Relaxed surfaces of Ag2PCuSe4 (I-4)

Miller indices refer to the conventional cell with roughly a = 5.8 Å, c = 10.5 Å. A slab's termination, or an adsorbate's site, needn't be the most stable one. Unless it was free, the lattice is the bulk crystal's, which may come from another functional.

A (101) slab (12 Ag, 6 Cu, 6 P and 24 Se atoms), relaxed in r2SCAN+rVV10 with the first 20 atoms held:
48
Lattice="6.6982 0 0 -1.4668 10.6205 0 0 0 29.8547" pbc="T T F"
Se 0.919 4.186 11.625
Se 3.535 9.496 11.625
Ag 4.083 1.288 12.352
Ag 0 6.599 12.352
Se 1.61 0.764 13.247
Se 4.225 6.074 13.247
Cu 0.733 2.938 13.639
Cu 3.349 8.248 13.639
Se 5.174 2.711 14.346
Se 1.091 8.021 14.346
P 4.083 4.588 14.927
P 0 9.898 14.927
Se 1.929 4.092 15.339
Se 4.545 9.402 15.339
Ag 4.816 0.927 16.215
Ag 0.733 6.237 16.215
Se 2.386 0.164 16.777
Se 5.001 5.475 16.777
Ag 1.467 2.577 17.503
Ag 4.083 7.887 17.503
Se -0.036 4.983 8.141
Se 2.191 9.96 8.054
Ag 5.911 0.304 8.394
Se 1.133 1.76 8.946
Se 3.383 6.816 8.964
Cu 3.471 1.347 9.214
Cu 5.674 6.754 9.315
P -0.075 3.539 9.729
P 2.395 8.597 9.853
Se 4.497 3.02 10.366
Se 0.224 8.346 10.432
Ag 0.566 0.097 10.923
Ag 3.217 5.259 10.984
Se 5.705 2.102 18.366
Se 1.562 7.399 18.409
Cu 4.97 4.307 18.86
Cu 0.799 9.596 18.894
Se 2.637 4.078 19.376
Se 5.165 9.399 19.415
P 5.554 0.67 20.1
P 1.469 5.868 20.069
Se 3.316 0.45 20.426
Se -0.581 5.28 20.669
Ag 4.559 7.356 20.765
Ag 1.515 2.459 20.936
Ag 2.034 8.844 21.468
Se 6.28 1.34 22.027
Se 2.428 6.469 22.006

A (100) slab (8 Ag, 4 Cu, 4 P and 16 Se atoms), relaxed in r2SCAN+rVV10 with the first 12 atoms held:
32
Lattice="5.9195 0 0 0 10.4585 0 0 0 26.0721" pbc="T T F"
Ag 0 0 11.556
Cu 2.96 2.615 11.556
P 0 5.229 11.556
Ag 2.96 7.844 11.556
Se 1.396 3.942 12.758
Se 4.718 6.517 12.953
Se 4.161 1.287 13.119
Se 1.563 9.171 13.314
P 2.96 0 14.516
Ag 0 2.615 14.516
Ag 2.96 5.229 14.516
Cu 0 7.844 14.516
Se 3.918 1.345 6.981
Se 1.759 9.125 7.251
P 2.955 0.06 8.432
Ag 5.786 1.842 8.501
Cu 0.237 8.669 8.838
Ag 2.972 5.319 9.832
Se 4.242 9.282 9.855
Se 1.789 1.287 9.973
Se 0.945 6.682 10.062
Se 4.77 3.722 10.329
Se 4.11 8.951 15.743
Se 2.015 1.453 16.01
Se 1.171 6.516 16.099
Ag 5.908 0.09 16.24
Se 4.638 4.053 16.218
Cu 2.722 3.439 17.234
P 0.005 5.289 17.64
Ag 3.094 7.071 17.571
Se 1.2 3.896 18.822
Se 4.962 6.574 19.091

A (101) slab (6 Ag, 3 Cu, 3 P and 12 Se atoms), relaxed in r2SCAN+rVV10 with the first 8 atoms held:
24
Lattice="5.9195 0 0 -2.9597 6.0088 0 0 0 28.9588" pbc="T T F"
Se 4.523 1.107 12.352
Cu 0 5.368 12.744
Se 1.202 3.443 13.45
P 0 1.635 14.031
Se -1.563 5.932 14.443
Ag 2.96 3.911 15.319
Se 4.718 2.068 15.881
Ag 2.96 0.177 16.607
Se -1.448 3.859 7.312
Se 4.076 0.145 7.985
Cu 3.19 2.257 8.439
P -0.08 4.483 8.857
Se 1.224 2.733 9.573
Ag 5.592 0.655 9.944
Se -1.205 5.183 10.72
Ag 3.128 3.183 11.336
Se 1.513 4.186 17.507
Cu 0.01 2.427 17.909
Se 1.193 0.459 18.642
P 2.935 4.638 19.201
Se 4.105 2.686 19.482
Ag 3.12 0.333 20.273
Ag 0.206 3.504 20.639
Se 2.081 5.012 21.299

A (211) slab (10 Ag, 5 Cu, 5 P and 20 Se atoms), relaxed in r2SCAN+rVV10 with the first 16 atoms held:
40
Lattice="6.6982 0 0 -1.1488 10.6595 0 0 0 27.8733" pbc="T T F"
Se 0.376 4.447 11.653
Cu 4.816 5.189 11.691
Se 6.555 0.361 12.055
Ag 4.083 1.362 12.333
Se 4.63 7.456 12.381
Ag 2.2 8.194 12.974
Se 3.62 3.842 13.242
P 1.467 4.367 13.616
Se 1.843 10.458 14.219
Cu 0.733 0.54 14.257
Se 1.324 6.372 14.622
Se 0.548 2.807 14.947
Ag 5.549 7.372 14.899
Ag 4.816 3.545 15.541
Se 5.087 9.853 15.808
P 2.934 10.378 16.182
Se 6.138 2.908 7.946
Ag 5.928 0.49 8.37
P 3.962 3.324 8.399
Se 4.368 8.844 9.163
Se 4.164 5.335 9.393
Cu 2.572 10.257 9.807
Se 3.094 1.804 9.919
Ag 0.513 2.208 10.248
Ag 1.967 6.106 10.443
Se 1.032 8.586 10.557
P 5.56 9.004 11.067
Se 4.375 5.848 16.678
Cu 2.172 6.741 16.877
Se 3.951 1.744 17.192
Ag 1.256 2.098 17.363
Se 1.994 8.971 17.603
Se 0.921 5.235 18.192
Ag -0.493 9.865 18.276
P 5.526 5.879 18.651
Cu 5.617 2.212 18.783
Ag 2.345 3.469 19.626
Se 5.288 7.737 19.684
Se 0.777 1.363 19.81
Se 4.787 4.156 19.943

A (112) slab (8 Ag, 4 Cu, 4 P and 16 Se atoms), relaxed in r2SCAN+rVV10 with the first 12 atoms held:
32
Lattice="6.6982 0 0 0 8.3714 0 0 0 27.3541" pbc="T T F"
Ag 1.467 0 12.707
Cu 4.816 2.093 12.707
P 1.467 4.186 12.707
Ag 4.816 6.279 12.707
Se 6.012 4.048 13.336
Se 2.558 2.349 13.403
Se 2.386 6.023 13.619
Se 5.692 0.138 13.736
P 5.549 0 15.974
Ag 2.2 2.093 15.974
Ag 5.549 4.186 15.974
Cu 2.2 6.279 15.974
Se 4.351 0.147 7.192
P 4.171 8.282 9.236
Ag 0.902 2.274 9.63
Se 2.031 0.049 10.038
Se 5.109 6.359 10.083
Ag 4.184 3.856 10.215
Cu 0.678 6.604 10.162
Se 5.255 1.571 10.424
Se 1.673 4.516 10.483
Se 3.389 8.241 16.54
Se 6.656 6.555 16.725
Se 6.492 1.828 16.891
Se 3.016 4.317 17.041
Cu 5.899 2.634 18.975
Ag 5.829 5.741 19
Ag 3.507 8.225 19.149
P 2.795 4.138 19.285
Se 3.87 2.33 20.099
Se 0.712 3.978 20.096
Se 3.64 5.918 20.362
